Relaxed structures from a DFT study of Cl substituting for Al at the coincidence interface of NiAl(110) with O-terminated α-quartz SiO2(0001)

They can include metastable forms and reference structures, such as a clean host or a free molecule. Learned potentials proposed many of the starting structures, and made any amorphous part.

A periodic cell (Al92Ni92O96Si40), relaxed in r2SCAN with the first 54 atoms held:
320
Lattice="8.5906 0 0 0 20.2483 0 -0.2055 -1.1179 22.9978" pbc="T T T"
Al 0.323 1.729 0.011
Al 5.979 9.548 0.025
Al 0.394 13.598 -0.001
Ni 4.376 11.595 0.145
Ni 4.623 15.631 0.084
Ni 7.573 15.771 0.084
Al 6.074 5.73 0.183
Ni 1.766 19.882 0.2
Ni 4.412 19.917 0.238
Ni 7.407 20.069 0.189
Ni 7.306 3.6 0.286
Ni 2.131 4.267 0.263
Ni 1.568 7.398 0.301
Ni 7.726 11.599 0.334
Ni 4.506 3.777 0.377
Ni 7.671 7.635 0.387
Ni 3.167 9.546 0.438
Ni 1.755 11.624 0.533
O 2.204 10.683 20.132
Si 1.721 12.199 20.113
Si 6.151 -0.818 20.418
Si 1.805 7.101 20.401
Si 5.924 9.851 20.381
Si 6.051 14.707 20.443
Si 1.688 17.089 20.406
Si 5.831 4.633 20.533
Si 1.35 2.234 20.606
O 5.475 0.411 21.19
O 1.165 8.38 21.202
O 6.087 8.532 21.294
O 2.344 15.921 21.348
O 1.01 3.581 21.419
O 5.422 11.062 21.354
O 6.557 13.489 21.383
O 5.229 15.69 21.448
O 6.41 18.176 21.432
O 2.326 6.003 21.451
Al 2.36 9.73 21.535
O 0.728 17.831 21.503
O 6.87 3.853 21.569
O 1.46 12.817 21.64
O 1.416 0.973 21.668
O 4.889 5.296 21.715
Al -0.101 4.444 22.546
Al 3.287 5 22.596
Al 5.874 12.322 22.563
Al 5.809 16.915 22.613
Al 5.644 0.659 22.918
Al 0.334 8.46 22.94
Al 3.006 16.685 22.894
Al 0.069 16.781 22.876
Al 2.833 0.674 22.972
Al 2.891 12.56 22.989
Ni 1.487 14.754 22.977
Ni 4.694 13.729 1.811
Ni 4.661 17.788 1.836
Ni 7.379 17.808 1.775
Ni 7.423 13.73 1.896
Al 3.168 15.746 1.924
Ni 1.736 17.771 1.906
Ni 7.428 1.643 2.021
Al 0.363 3.646 2.04
Al 6.04 11.698 2.047
Al 0.331 15.733 1.952
Al 6.059 15.76 1.953
Ni 1.721 1.556 2.073
Ni 4.572 1.596 2.101
Ni 7.553 5.639 2.069
Ni 4.499 5.664 2.068
Al 6.011 7.637 2.09
Al 3.199 7.724 2.056
Ni 7.477 9.655 2.061
Ni 1.756 13.699 2.081
Al 0.271 19.817 2.065
Al 3.124 19.811 2.142
Al 6.009 19.858 2.081
Al 6.001 3.645 2.209
Ni 1.77 5.689 2.192
Ni 4.723 9.692 2.19
Al 3.27 11.668 2.237
Al 3.122 3.58 2.257
Al 0.37 7.683 2.269
Ni 1.688 9.707 2.31
Al 0.283 11.7 2.307
Ni 1.747 15.727 3.928
Ni 4.615 15.77 3.924
Al 0.28 17.757 3.928
Al 3.227 13.73 4.036
Al 6.02 13.734 3.994
Ni 7.463 15.741 3.951
Al 3.172 17.766 3.952
Al 6.047 17.786 3.962
Al 0.286 1.574 4.12
Al 6.044 1.572 4.143
Ni 7.497 3.601 4.123
Al 0.318 5.625 4.15
Al 6.034 5.613 4.114
Ni 4.608 7.629 4.088
Ni 7.441 7.627 4.115
Al 0.287 13.729 4.073
Ni 1.681 19.789 4.132
Ni 4.603 19.79 4.101
Ni 7.477 19.794 4.119
Al 3.143 1.56 4.166
Ni 1.686 3.598 4.184
Ni 4.597 3.583 4.184
Al 3.168 5.62 4.174
Ni 1.797 7.666 4.175
Al 0.281 9.677 4.21
Al 3.213 9.67 4.192
Al 6.063 9.66 4.162
Ni 1.783 11.704 4.214
Ni 4.661 11.69 4.195
Ni 7.399 11.722 4.179
Ni 1.704 17.739 5.94
Al 0.329 15.719 5.995
Al 3.151 15.73 5.966
Al 6.04 15.753 5.955
Ni 7.523 17.748 5.999
Ni 4.578 17.791 5.979
Ni 7.493 5.614 6.143
Al 6.03 7.614 6.14
Ni 1.779 13.679 6.082
Ni 4.622 13.711 6.103
Ni 7.408 13.714 6.082
Al 3.128 19.798 6.133
Al 6.053 19.795 6.13
Ni 7.504 1.549 6.222
Ni 1.681 1.565 6.207
Ni 4.611 1.576 6.195
Al 0.306 3.595 6.24
Al 3.125 3.579 6.188
Al 6.082 3.565 6.2
Ni 1.712 5.634 6.187
Ni 4.617 5.563 6.16
Al 0.308 7.645 6.169
Al 3.198 7.629 6.16
Ni 4.627 9.645 6.218
Ni 1.743 9.672 6.207
Ni 7.461 9.656 6.186
Al 0.282 11.68 6.179
Al 3.207 11.675 6.188
Al 6.043 11.69 6.213
Al 0.317 19.776 6.212
Ni 7.503 15.74 7.948
Ni 4.571 15.76 7.889
Al 3.122 17.747 7.945
Al 6.035 17.746 7.929
Al 0.291 13.704 7.99
Al 3.168 5.607 8.147
Al 6.084 5.591 8.115
Ni 7.428 7.635 8.142
Ni 1.798 7.658 8.141
Al 3.209 13.67 8.117
Ni 1.752 15.667 8.067
Al 0.344 17.727 8.104
Ni 4.544 19.765 8.102
Al 3.133 1.545 8.153
Al 6.084 1.494 8.215
Ni 4.554 3.567 8.158
Al 0.287 5.664 8.248
Ni 4.599 7.644 8.164
Al 0.284 9.649 8.206
Al 3.182 9.668 8.194
Al 6.062 9.661 8.173
Ni 1.741 11.682 8.172
Ni 4.635 11.664 8.232
Al 5.948 13.77 8.193
Al 0.301 1.513 8.317
Ni 1.722 3.601 8.337
Ni 7.574 3.565 8.32
Ni 7.417 11.711 8.286
Ni 7.507 19.746 8.261
Ni 1.753 19.752 8.483
Ni 4.611 17.696 9.774
Ni 1.626 13.717 9.878
Ni 7.527 13.763 9.86
Ni 6.021 15.688 9.888
Ni 7.277 17.735 9.875
Ni 4.582 1.587 10.009
Ni 1.803 5.675 10.035
Ni 4.667 5.709 9.972
Ni 4.664 9.732 10.038
Al 3.458 15.54 10.038
Ni 1.919 17.535 9.985
Ni 1.843 1.614 10.12
Al 5.981 3.597 10.097
Ni 7.374 5.629 10.149
Ni 0.328 7.664 10.062
Ni 7.427 9.638 10.101
Ni 1.722 9.762 10.054
Al 6.058 7.7 10.231
Al 0.148 15.791 10.226
Ni 5.908 19.72 10.162
Ni 7.401 1.623 10.264
Al 0.284 11.765 10.322
Al 3.211 11.761 10.291
Al 3.14 7.712 10.416
Al 3.264 3.67 10.507
Al 6.013 11.841 10.538
Al 0.23 19.559 10.502
Al 3.322 19.715 10.511
Al 0.397 3.623 10.613
O 4.484 12.56 11.575
O 7.622 11.366 11.716
Al 5.697 17.126 11.781
O 3.14 14.848 11.984
Al 5.475 0.863 12.133
O 0.475 15.581 12.062
Al 2.21 16.463 12.131
O 0.384 -0.388 12.23
Al 0.943 8.116 12.202
O 3.145 -0.586 12.3
O 3.651 4.151 12.27
O 0.66 4.257 12.299
Al 5.267 5.426 12.294
O 7.073 5.637 12.297
O 2.771 8.02 12.291
O 7.127 1.426 12.466
Si 3.957 13.614 12.741
O 4.098 17.229 12.763
O 6.968 17.146 12.987
O 4.988 6.898 13.143
O 0.485 9.509 13.105
Si 8.321 0.653 13.247
Si 8.357 5.246 13.176
Si 8.159 10.806 13.191
O 4.548 1.78 13.27
Si 8.213 16.217 13.298
Si 3.853 18.736 13.364
Si 3.833 7.885 13.537
O 5.206 14.311 13.527
Si 4.023 3.225 13.554
O 0.629 6.666 13.692
O 5.292 19.512 13.656
O 0.421 12.04 13.837
O 2.997 12.767 13.757
O 1.02 17.113 13.761
O 0.758 1.749 13.876
O 5.282 4.267 13.974
O 4.441 9.318 13.992
O 6.833 10.465 14.033
O 7.688 15.075 14.334
O 7.655 -0.113 14.55
O 7.802 4.64 14.591
O 2.893 3.132 14.695
Si 1.764 12.269 14.721
O 2.993 7.24 14.763
Si 6.187 14.585 14.807
O 3.1 18.377 14.755
Si 5.729 9.692 14.9
Si 6.194 -0.555 15.042
Si 1.678 2.14 15.136
Si 6.334 4.442 15.236
Si 1.462 6.995 15.155
Si 1.781 17.541 15.181
O 2.021 10.874 15.523
O 6.311 8.341 15.59
O 6.292 13.187 15.59
O 2.163 0.747 15.801
O 0.951 8.374 15.83
O 1.543 13.462 15.789
O 5.565 15.725 15.78
O 1.977 16.095 15.819
O 6.174 18.293 15.81
O 5.489 0.575 15.949
O 5.29 10.733 16.046
O 6.234 3.108 16.107
O 1.407 5.71 16.113
O 5.873 5.737 16.064
O 1.015 18.549 16.158
O 0.937 3.03 16.274
Si 1.533 9.722 16.57
Si 6.065 7.208 16.715
Si 5.718 12.144 16.687
Si 1.62 14.784 16.701
Si 5.782 17.024 16.73
Si 1.665 -0.365 16.861
Si 5.67 1.838 16.936
Si 1.226 4.405 17.07
O 4.367 12.697 17.363
O 0.185 14.917 17.442
O 2.813 9.306 17.459
O 0.328 10.288 17.489
O 4.395 17.283 17.53
O 4.244 2.229 17.596
O 4.746 7.536 17.574
O 2.946 -0.776 17.744
O 0.456 0.231 17.713
O 7.382 7.124 17.659
O 2.847 14.761 17.738
O 7.03 16.83 17.735
O 6.881 11.959 17.771
O -0.131 4.677 17.92
O 2.562 4.236 18.006
O 6.718 1.46 18.084
Si 3.852 8.568 18.443
Si 8.04 11.155 18.539
Si 3.838 13.736 18.471
Si 8.127 15.946 18.52
Si 3.854 18.42 18.571
Si 3.591 3.185 18.724
Si 7.944 6.01 18.687
Si 8.006 0.806 18.782
O 0.794 16.769 19.099
O 4.821 9.614 19.197
O 0.38 12.304 19.225
O 5.115 14.417 19.159
O 5.192 19.075 19.159
O 0.648 6.563 19.439
O 4.832 3.887 19.509
O 3.044 7.697 19.55
O 0.131 1.993 19.593
O 2.964 13.067 19.621
O 6.734 5.652 19.692
O 7.345 10.216 19.655
O 7.582 -0.391 19.771
O 2.746 2.317 19.796
O 7.419 15.296 19.806
O 2.96 17.895 19.805

A periodic cell (Al91ClNi92O96Si40), relaxed in r2SCAN with the first 54 atoms held:
320
Lattice="8.5906 0 0 0 20.2483 0 -0.2055 -1.1179 22.9978" pbc="T T T"
Al 0.323 1.729 0.011
Al 5.979 9.548 0.025
Al 0.394 13.598 -0.001
Ni 4.376 11.595 0.145
Ni 4.623 15.631 0.084
Ni 7.573 15.771 0.084
Al 6.074 5.73 0.183
Ni 1.766 19.882 0.2
Ni 4.412 19.917 0.238
Ni 7.407 20.069 0.189
Ni 7.306 3.6 0.286
Ni 2.131 4.267 0.263
Ni 1.568 7.398 0.301
Ni 7.726 11.599 0.334
Ni 4.506 3.777 0.377
Ni 7.671 7.635 0.387
Ni 3.167 9.546 0.438
Ni 1.755 11.624 0.533
O 2.204 10.683 20.132
Si 1.721 12.199 20.113
Si 6.151 -0.818 20.418
Si 1.805 7.101 20.401
Si 5.924 9.851 20.381
Si 6.051 14.707 20.443
Si 1.688 17.089 20.406
Si 5.831 4.633 20.533
Si 1.35 2.234 20.606
O 5.475 0.411 21.19
O 1.165 8.38 21.202
O 6.087 8.532 21.294
O 2.344 15.921 21.348
O 1.01 3.581 21.419
O 5.422 11.062 21.354
O 6.557 13.489 21.383
O 5.229 15.69 21.448
O 6.41 18.176 21.432
O 2.326 6.003 21.451
Al 2.36 9.73 21.535
O 0.728 17.831 21.503
O 6.87 3.853 21.569
O 1.46 12.817 21.64
O 1.416 0.973 21.668
O 4.889 5.296 21.715
Al -0.101 4.444 22.546
Al 3.287 5 22.596
Al 5.874 12.322 22.563
Al 5.809 16.915 22.613
Al 5.644 0.659 22.918
Al 0.334 8.46 22.94
Al 3.006 16.685 22.894
Al 0.069 16.781 22.876
Al 2.833 0.674 22.972
Al 2.891 12.56 22.989
Ni 1.487 14.754 22.977
Ni 4.7 13.746 1.822
Ni 4.66 17.802 1.839
Ni 7.376 17.819 1.772
Ni 7.424 13.749 1.918
Al 3.176 15.757 1.946
Ni 1.736 17.778 1.906
Ni 7.423 1.66 2.002
Al 0.365 3.665 2.032
Al 0.327 15.748 1.972
Al 6.056 15.773 1.98
Al 0.269 19.832 2.045
Ni 1.723 1.57 2.058
Ni 4.565 1.619 2.064
Ni 4.492 5.682 2.063
Ni 7.559 5.662 2.062
Al 3.195 7.747 2.057
Al 6.007 7.66 2.079
Ni 7.48 9.675 2.055
Al 6.045 11.724 2.07
Ni 1.756 13.72 2.097
Al 3.123 19.825 2.12
Al 6.006 19.874 2.059
Al 6 3.675 2.199
Ni 1.764 5.712 2.18
Ni 4.72 9.721 2.188
Al 3.116 3.607 2.252
Al 0.37 7.716 2.263
Ni 1.688 9.739 2.309
Al 0.281 11.737 2.318
Al 3.27 11.708 2.252
Al 0.27 17.795 3.926
Al 3.183 17.796 3.947
Ni 1.75 15.777 3.964
Ni 4.622 15.8 3.991
Ni 7.454 15.778 4.002
Al 6.043 17.816 3.965
Al 0.289 1.623 4.081
Al 3.144 1.609 4.123
Al 6.03 1.621 4.094
Ni 7.49 3.642 4.106
Al 0.311 5.668 4.138
Al 6.036 5.663 4.095
Ni 4.609 7.674 4.076
Ni 7.442 7.671 4.108
Al 0.294 13.779 4.113
Al 3.219 13.773 4.083
Al 6.028 13.774 4.051
Ni 1.689 19.835 4.073
Ni 4.6 19.826 4.055
Ni 7.464 19.846 4.068
Ni 1.688 3.643 4.183
Ni 4.593 3.643 4.171
Al 3.161 5.672 4.163
Ni 1.788 7.707 4.163
Al 0.283 9.728 4.214
Al 3.207 9.723 4.193
Al 6.068 9.716 4.157
Ni 1.77 11.745 4.236
Ni 4.661 11.73 4.224
Ni 7.422 11.773 4.22
Ni 1.72 17.845 5.905
Al 0.355 15.796 6.05
Al 3.139 15.804 6.044
Ni 4.582 17.835 5.998
Ni 7.489 17.803 5.995
Ni 7.473 1.635 6.132
Ni 4.603 1.655 6.118
Ni 4.633 5.676 6.135
Ni 7.472 5.701 6.137
Al 3.186 7.719 6.131
Al 6.035 7.705 6.128
Al 6.032 15.805 6.059
Al 0.286 19.86 6.106
Al 3.148 19.87 6.073
Al 6.045 19.853 6.069
Ni 1.71 1.639 6.165
Al 0.295 3.675 6.202
Al 3.145 3.666 6.179
Al 6.06 3.661 6.179
Ni 1.694 5.706 6.164
Al 0.304 7.726 6.163
Ni 4.633 9.743 6.209
Ni 7.462 9.738 6.182
Ni 1.734 9.764 6.214
Al 0.292 11.775 6.242
Al 3.199 11.769 6.216
Al 6.051 11.792 6.244
Ni 1.765 13.765 6.151
Ni 4.61 13.793 6.162
Ni 7.461 13.799 6.177
Ni 7.594 15.828 8.034
Ni 4.477 15.853 8.049
Al 0.353 17.846 7.981
Al 6.034 17.82 7.983
Al 3.089 17.868 7.958
Ni 4.603 19.854 8.029
Al 6.026 1.621 8.116
Al 3.185 1.651 8.124
Al 3.149 5.705 8.075
Ni 1.793 7.746 8.12
Ni 7.425 7.739 8.144
Ni 4.595 7.757 8.088
Ni 1.712 -0.352 8.16
Ni 7.454 -0.367 8.169
Al 0.311 1.65 8.159
Ni 4.576 3.688 8.172
Ni 7.514 3.675 8.207
Al 0.261 5.741 8.216
Al 6.069 5.667 8.161
Al 0.283 9.752 8.205
Al 3.177 9.752 8.179
Al 6.063 9.769 8.169
Al 0.361 13.8 8.163
Al 3.209 13.789 8.205
Al 5.962 13.897 8.249
Ni 1.726 3.7 8.288
Ni 1.782 11.795 8.263
Ni 4.625 11.774 8.264
Ni 1.784 15.781 8.306
Ni 7.396 11.845 8.354
Ni 6.073 15.916 9.844
Ni 4.526 17.817 9.78
Ni 7.473 17.911 9.818
Ni 4.538 5.932 9.908
Ni 1.796 1.678 10.03
Ni 4.593 1.669 10.035
Ni 7.498 1.695 10.016
Ni 1.784 5.762 9.989
Ni 4.648 9.734 10.011
Ni 7.491 13.877 9.966
Ni 1.706 17.899 9.989
Ni 7.421 5.802 10.148
Ni 0.345 7.731 10.059
Ni 7.435 9.68 10.094
Ni 1.718 9.8 10.056
Ni 1.787 13.721 10.119
Ni 5.893 -0.478 10.23
Al 3.275 -0.377 10.169
Al 6.027 7.769 10.222
Al 3.241 11.693 10.345
Al 0.29 11.821 10.337
Al 0.242 15.957 10.308
Al 0.151 -0.315 10.392
Al 3.294 3.82 10.4
Al 3.283 15.878 10.395
Al 3.106 7.802 10.454
Al 0.457 3.692 10.567
Al 6.024 11.807 10.565
Cl 6.099 2.993 11.121
O 4.54 12.398 11.629
O 7.608 11.318 11.694
O 3.114 14.58 11.673
Al 5.995 17.577 11.681
O 0.103 15.339 11.975
Al 5.211 5.375 12.139
O 3.67 4.127 12.194
O 7.033 5.576 12.194
Al 0.918 8.014 12.234
Al 1.363 18.378 12.245
O 0.254 -0.453 12.337
Al 5.363 0.583 12.347
O 0.607 4.187 12.293
O 2.74 7.947 12.33
O 4.545 17.162 12.603
Si 3.897 13.538 12.667
O 6.859 1.148 13.023
O 7.165 17.343 12.951
O 2.755 19.122 12.978
O 4.185 1.62 13.091
Si 8.28 5.181 13.138
O 0.423 9.421 13.086
O 4.94 6.729 13.18
Si 8.107 10.72 13.174
Si 8.163 16.147 13.243
Si 8.195 0.488 13.524
Si 3.933 3.126 13.473
O 5.071 14.292 13.506
Si 3.805 7.744 13.566
Si 3.959 18.267 13.574
O 0.568 6.598 13.677
O 2.905 12.725 13.699
O 0.953 17.141 13.696
O 0.362 11.942 13.835
O 5.181 19.395 13.822
O 0.66 1.602 14.016
O 5.225 4.041 13.99
O 4.409 9.177 14.022
O 6.76 10.377 13.973
O 7.53 15.114 14.331
O 7.711 4.592 14.543
O 2.787 3.114 14.615
Si 1.728 12.148 14.689
O 7.712 -0.455 14.783
O 2.942 7.103 14.775
Si 6.064 14.539 14.779
Si 5.702 9.598 14.895
O 3.371 17.536 14.905
Si 6.16 -0.678 15.169
Si 1.67 2.076 15.175
Si 6.257 4.355 15.215
Si 1.405 6.899 15.158
Si 1.796 17.274 15.153
O 2.028 10.73 15.435
O 6.213 13.109 15.508
O 6.322 8.264 15.58
O 2.251 0.722 15.843
O 0.927 8.287 15.836
O 5.453 15.601 15.843
O 1.515 15.85 15.774
O 5.511 0.569 15.945
O 1.475 13.229 15.861
O 5.787 5.673 16.014
O 5.283 10.649 16.038
O 6.001 18.206 15.968
O 1.228 18.484 16.03
O 1.32 5.618 16.116
O 6.274 3.091 16.194
O 0.935 2.945 16.331
Si 1.546 9.636 16.546
Si 6.055 7.12 16.691
Si 5.725 12.072 16.651
Si 1.528 14.568 16.741
Si 1.772 -0.459 16.835
Si 5.739 16.863 16.816
Si 5.718 1.794 16.97
Si 1.224 4.33 17.105
O 2.836 9.234 17.425
O 4.408 12.601 17.41
O 0.377 10.237 17.491
O 7.396 6.998 17.595
O 4.78 7.491 17.599
O 2.892 14.686 17.593
O 0.551 0.047 17.746
O 4.298 2.158 17.66
O 6.944 11.909 17.676
O 0.203 14.65 17.662
O 7.104 16.661 17.66
O 3.072 19.365 17.679
O 4.433 17.077 17.753
O 6.809 1.349 18.047
O 2.602 4.188 17.982
O -0.091 4.591 18.019
Si 3.872 8.534 18.441
Si 3.856 13.707 18.438
Si 8.063 11.116 18.511
Si 8.166 15.846 18.555
Si 3.894 18.346 18.616
Si 3.619 3.152 18.737
Si 7.96 5.962 18.695
Si 8.09 0.709 18.766
O 0.832 16.72 19.081
O 4.815 9.601 19.201
O 0.369 12.263 19.239
O 5.126 14.396 19.15
O 5.222 19.056 19.154
O 0.649 6.58 19.428
O 0.194 1.938 19.54
O 4.853 3.884 19.503
O 3.054 7.684 19.557
O 7.332 10.2 19.627
O 2.927 13.104 19.588
O 6.745 5.658 19.712
O 7.608 -0.42 19.804
O 2.771 2.328 19.836
O 7.419 15.346 19.881
O 2.942 17.951 19.854

A periodic cell (Al91ClNi92O96Si40), relaxed in r2SCAN with the first 54 atoms held:
320
Lattice="8.5906 0 0 0 20.2483 0 -0.2055 -1.1179 22.9978" pbc="T T T"
Al 0.323 1.729 0.011
Al 5.979 9.548 0.025
Al 0.394 13.598 -0.001
Ni 4.376 11.595 0.145
Ni 4.623 15.631 0.084
Ni 7.573 15.771 0.084
Al 6.074 5.73 0.183
Ni 1.766 19.882 0.2
Ni 4.412 19.917 0.238
Ni 7.407 20.069 0.189
Ni 7.306 3.6 0.286
Ni 2.131 4.267 0.263
Ni 1.568 7.398 0.301
Ni 7.726 11.599 0.334
Ni 4.506 3.777 0.377
Ni 7.671 7.635 0.387
Ni 3.167 9.546 0.438
Ni 1.755 11.624 0.533
O 2.204 10.683 20.132
Si 1.721 12.199 20.113
Si 6.151 -0.818 20.418
Si 1.805 7.101 20.401
Si 5.924 9.851 20.381
Si 6.051 14.707 20.443
Si 1.688 17.089 20.406
Si 5.831 4.633 20.533
Si 1.35 2.234 20.606
O 5.475 0.411 21.19
O 1.165 8.38 21.202
O 6.087 8.532 21.294
O 2.344 15.921 21.348
O 1.01 3.581 21.419
O 5.422 11.062 21.354
O 6.557 13.489 21.383
O 5.229 15.69 21.448
O 6.41 18.176 21.432
O 2.326 6.003 21.451
Al 2.36 9.73 21.535
O 0.728 17.831 21.503
O 6.87 3.853 21.569
O 1.46 12.817 21.64
O 1.416 0.973 21.668
O 4.889 5.296 21.715
Al -0.101 4.444 22.546
Al 3.287 5 22.596
Al 5.874 12.322 22.563
Al 5.809 16.915 22.613
Al 5.644 0.659 22.918
Al 0.334 8.46 22.94
Al 3.006 16.685 22.894
Al 0.069 16.781 22.876
Al 2.833 0.674 22.972
Al 2.891 12.56 22.989
Ni 1.487 14.754 22.977
Ni 4.701 13.739 1.82
Ni 4.663 17.793 1.834
Ni 7.371 17.817 1.763
Ni 7.427 13.742 1.923
Ni 1.738 17.767 1.899
Ni 7.42 1.654 1.998
Al 0.364 3.661 2.027
Al 0.323 15.736 1.977
Al 3.182 15.746 1.952
Al 6.06 15.763 1.99
Al 0.268 19.824 2.035
Ni 1.721 1.561 2.055
Ni 4.567 1.615 2.065
Ni 4.493 5.678 2.059
Ni 7.562 5.659 2.058
Al 3.199 7.744 2.054
Al 6.008 7.658 2.083
Ni 7.482 9.671 2.052
Al 6.049 11.721 2.079
Ni 1.759 13.712 2.115
Al 3.124 19.816 2.114
Al 6.002 19.867 2.051
Al 3.115 3.6 2.245
Al 6.002 3.672 2.197
Ni 1.764 5.71 2.179
Ni 4.721 9.723 2.188
Al 0.372 7.713 2.267
Ni 1.693 9.735 2.311
Al 0.282 11.733 2.332
Al 3.272 11.708 2.262
Al 0.263 17.776 3.907
Al 3.192 17.78 3.934
Ni 1.75 15.772 3.954
Ni 4.633 15.776 4.02
Ni 7.452 15.754 4.036
Al 6.039 17.791 3.961
Ni 1.683 19.823 4.05
Ni 4.604 19.814 4.044
Ni 7.455 19.815 4.045
Al 0.279 1.608 4.069
Al 3.139 1.596 4.116
Al 6.036 1.609 4.09
Ni 7.496 3.638 4.101
Al 0.314 5.666 4.137
Al 6.036 5.655 4.099
Ni 4.608 7.668 4.075
Ni 7.44 7.683 4.113
Al 3.211 13.761 4.121
Al 6.038 13.761 4.056
Ni 1.68 3.632 4.168
Ni 4.59 3.626 4.157
Al 3.164 5.66 4.158
Ni 1.803 7.698 4.162
Al 0.292 9.724 4.216
Al 3.217 9.715 4.199
Al 6.064 9.714 4.16
Ni 4.671 11.733 4.248
Al 0.312 13.762 4.154
Ni 1.783 11.737 4.262
Ni 7.418 11.767 4.251
Ni 1.714 17.834 5.859
Al 3.126 15.78 6.039
Ni 4.584 17.827 5.988
Ni 7.485 17.783 5.974
Al 3.137 19.847 6.042
Ni 1.675 1.608 6.148
Ni 4.607 1.633 6.108
Ni 7.48 1.611 6.145
Al 3.121 3.634 6.149
Ni 4.607 5.628 6.146
Ni 7.487 5.672 6.136
Al 0.313 7.702 6.147
Al 3.201 7.686 6.15
Al 6.024 7.669 6.122
Al 0.377 15.77 6.055
Al 6.038 15.762 6.127
Al 0.282 19.833 6.075
Al 6.043 19.829 6.055
Al 6.067 3.63 6.155
Al 0.3 3.651 6.193
Ni 1.714 5.687 6.173
Ni 1.764 9.734 6.208
Ni 4.633 9.718 6.22
Ni 7.453 9.726 6.167
Ni 4.632 13.798 6.151
Ni 7.487 13.791 6.201
Al 0.307 11.75 6.257
Al 3.223 11.749 6.254
Al 6.043 11.82 6.317
Ni 1.768 13.731 6.272
Al 0.373 17.799 7.942
Al 3.064 17.81 7.914
Ni 4.44 15.827 8.031
Ni 7.624 15.822 8.02
Al 6.027 17.786 7.988
Ni 4.562 19.819 7.996
Ni 1.702 -0.387 8.141
Al 3.145 1.604 8.065
Al 6.042 1.557 8.111
Ni 4.541 3.623 8.115
Al 6.08 5.637 8.101
Al 3.154 5.651 8.135
Ni 1.789 7.695 8.127
Ni 7.438 7.671 8.1
Ni 7.476 19.832 8.104
Al 0.281 1.608 8.198
Ni 7.541 3.63 8.236
Al 0.281 5.7 8.217
Ni 4.602 7.659 8.152
Al 0.298 9.683 8.17
Al 3.189 9.702 8.194
Al 6.063 9.676 8.156
Ni 1.72 3.645 8.277
Ni 7.453 11.675 8.304
Ni 1.79 11.778 8.286
Al 0.226 13.726 8.307
Al 3.365 13.713 8.251
Ni 6.047 13.819 8.27
Ni 1.777 15.641 8.343
Ni 4.657 11.66 8.356
Ni 4.473 17.817 9.747
Ni 6.024 15.974 9.812
Ni 7.519 17.913 9.779
Ni 4.57 1.638 9.944
Ni 1.811 1.625 10.015
Ni 1.765 5.648 10.019
Ni 4.659 5.7 9.956
Ni 1.705 9.631 10.037
Ni 4.678 9.587 10.03
Ni 7.443 9.59 10.047
Ni 1.725 17.889 9.96
Ni 5.918 -0.48 10.129
Ni 7.379 1.666 10.095
Al 5.969 3.619 10.053
Ni 7.397 5.578 10.138
Ni 0.294 7.614 10.053
Ni 1.885 13.612 10.134
Al 3.273 -0.4 10.198
Al 6.101 7.642 10.229
Al 0.348 11.639 10.299
Al 0.265 15.968 10.255
Al 0.156 -0.333 10.351
Al 3.137 7.645 10.438
Al 3.202 11.516 10.416
Al 3.277 15.857 10.403
Al 3.242 3.683 10.483
Al 0.385 3.594 10.61
Al 5.955 11.638 10.655
Cl 6.385 13.983 10.652
O 3.152 14.485 11.618
Al 5.993 17.646 11.633
O 7.632 11.448 11.683
O 4.428 12.18 11.744
O 0.187 15.36 11.906
Al 5.537 0.952 12.013
Al 0.903 8.063 12.199
Al 1.359 18.391 12.222
O 0.268 -0.422 12.292
O 3.634 4.117 12.259
O 0.64 4.189 12.309
Al 5.243 5.37 12.286
O 7.05 5.57 12.294
O 2.727 7.94 12.307
O 4.551 17.193 12.553
O 7.089 1.459 12.655
Si 3.868 13.452 12.68
O 7.206 17.353 12.848
O 2.768 19.156 12.896
O 4.445 1.689 13.143
O 4.962 6.833 13.147
O 0.41 9.474 13.058
Si 8.332 5.18 13.178
Si 8.087 10.773 13.154
Si 8.187 16.147 13.159
Si 8.246 0.645 13.388
Si 4.002 3.147 13.516
O 5.03 14.225 13.52
Si 3.974 18.318 13.524
Si 3.79 7.797 13.553
O 0.591 6.606 13.696
O 2.832 12.742 13.73
O 0.959 17.152 13.661
O 5.197 19.378 13.82
O 0.772 1.664 13.95
O 5.281 4.162 13.948
O 6.709 10.39 13.884
O 0.304 11.963 13.903
O 4.36 9.235 14.027
O 7.523 15.108 14.22
O 7.623 -0.195 14.644
O 7.782 4.574 14.594
O 2.911 3.071 14.697
Si 1.684 12.158 14.732
Si 6.067 14.561 14.737
O 2.964 7.123 14.768
Si 5.681 9.643 14.866
O 3.36 17.585 14.852
Si 6.141 -0.622 15.126
Si 1.798 17.284 15.118
Si 1.718 2.079 15.183
Si 6.307 4.392 15.225
Si 1.429 6.911 15.161
O 2.008 10.735 15.45
O 6.258 13.175 15.54
O 6.306 8.316 15.571
O 1.537 15.853 15.743
O 2.238 0.703 15.84
O 0.933 8.289 15.842
O 5.492 15.682 15.761
O 1.464 13.229 15.917
O 5.458 0.563 15.976
O 5.838 5.712 16.01
O 5.299 10.711 16.003
O 6.167 18.264 15.958
O 1.193 18.485 15.993
O 6.213 3.092 16.144
O 1.369 5.63 16.119
O 0.961 2.959 16.316
Si 1.535 9.641 16.559
Si 5.737 12.12 16.648
Si 6.066 7.169 16.687
Si 1.532 14.597 16.747
Si 1.732 -0.471 16.825
Si 5.78 16.923 16.764
Si 5.684 1.805 16.966
Si 1.227 4.344 17.102
O 2.828 9.247 17.437
O 4.405 12.64 17.39
O 0.359 10.236 17.498
O 7.395 7.05 17.611
O 4.775 7.507 17.586
O 2.892 14.727 17.608
O 0.49 0.052 17.698
O 4.271 2.177 17.66
O 6.932 11.921 17.695
O 0.204 14.682 17.659
O 7.089 16.665 17.676
O 4.447 17.146 17.663
O 3.01 19.368 17.706
O 6.793 1.407 18.047
O 2.579 4.2 18.016
O -0.116 4.619 17.974
Si 3.868 8.54 18.442
Si 3.851 13.728 18.435
Si 8.055 11.124 18.518
Si 8.158 15.862 18.563
Si 3.889 18.354 18.598
Si 8.068 0.729 18.748
Si 7.953 5.981 18.687
Si 3.608 3.163 18.751
O 0.82 16.742 19.085
O 4.815 9.602 19.202
O 0.367 12.266 19.243
O 5.122 14.407 19.153
O 5.21 19.066 19.156
O 0.65 6.57 19.429
O 0.21 1.938 19.521
O 4.85 3.89 19.503
O 3.054 7.681 19.555
O 7.332 10.202 19.633
O 2.923 13.103 19.575
O 6.742 5.657 19.703
O 7.596 -0.403 19.79
O 2.964 17.911 19.841
O 2.779 2.329 19.855
O 7.423 15.344 19.889
